Relaxed point defects in MgZrO3 (R-3)

Each is one defect in a periodic cell, named by the atoms that it adds and removes. Nearby atoms may have rearranged, and its site needn't be the most stable one. Unless it was free, the lattice is the bulk crystal's, which may come from another functional.

One Mg vacancy (Mg15O48Zr16), relaxed in r2SCAN:
79
Lattice="5.3351 9.2407 0 0 -18.4814 0 0 6.1605 -9.4158" pbc="T T T"
Mg 2.627 -4.604 -9.149
Mg 5.317 -0.006 -9.075
Mg 2.616 4.65 -9.08
Mg 5.32 9.264 -9.092
O 3.738 -6.146 -8.297
O 3.451 -2.904 -8.27
O 1.022 -1.57 -8.258
O 3.388 -0.101 -8.263
O 0.806 -7.484 -8.249
O 0.751 -4.718 -8.245
O 0.808 1.733 -8.229
O 3.728 3.103 -8.233
O 1.053 -10.785 -8.083
O 0.794 4.552 -8.144
O 3.399 6.337 -8.133
O 3.443 9.119 -8.144
Zr 2.663 -7.622 -7.431
Zr 2.667 1.591 -7.427
Zr 5.262 6.183 -7.389
Zr 5.195 -3.049 -7.286
Zr 0.007 -6.118 -6.716
Zr 2.577 -1.489 -6.731
Zr 0.01 3.113 -6.702
Zr 2.631 7.841 -6.589
O 4.459 -4.506 -5.992
O 4.433 -1.566 -6.017
O 1.817 -8.899 -5.932
O 1.853 -6.243 -5.914
O 1.565 -3.039 -5.902
O 1.858 0.194 -5.885
O 4.247 1.607 -5.907
O 1.858 2.944 -5.882
O 4.531 4.777 -5.881
O 4.509 7.575 -5.871
O 4.258 10.827 -5.899
O 1.636 6.205 -5.623
Mg 5.266 0.053 -5.119
Mg 2.716 -4.568 -4.986
Mg 5.325 9.277 -4.983
Mg 2.715 4.536 -4.874
O 1.624 -11.142 -4.679
Mg 2.663 -7.674 -4.409
Mg 0.057 -3.082 -4.401
Mg 2.655 1.528 -4.401
O 3.724 -9.264 -3.522
O 0.776 -7.957 -3.474
O 3.467 -6.009 -3.498
O 1.043 -4.672 -3.533
O 3.263 -3.279 -3.465
O 0.829 -1.36 -3.508
O 3.867 -0.096 -3.524
O 0.787 1.376 -3.486
O 3.515 3.138 -3.467
O 1.233 -14.067 -3.433
O 3.591 5.905 -3.433
Zr 2.793 -10.883 -2.754
Zr 0.034 -6.146 -2.712
Zr 5.319 -6.143 -2.694
Zr 2.69 -1.582 -2.709
Zr 2.662 -4.61 -1.973
Zr 0.041 0.019 -1.985
Zr 5.249 0.112 -1.884
Zr 2.649 4.535 -1.927
O 1.847 -12.17 -1.279
O 1.821 -9.478 -1.306
O 4.27 7.679 -1.263
O 4.55 -7.573 -1.164
O 1.583 -6.195 -1.211
O 4.517 -4.786 -1.184
O 4.29 -1.535 -1.215
O 1.874 -0.152 -1.162
O 4.556 4.403 -1.174
O 1.871 -2.923 -1.144
O 4.48 1.691 -1.079
O 1.576 3.058 -1.078
Mg 2.665 -7.71 -0.331
Mg 5.321 -3.073 -0.315
Mg 5.328 6.15 -0.297
Mg 2.596 1.527 -0.163
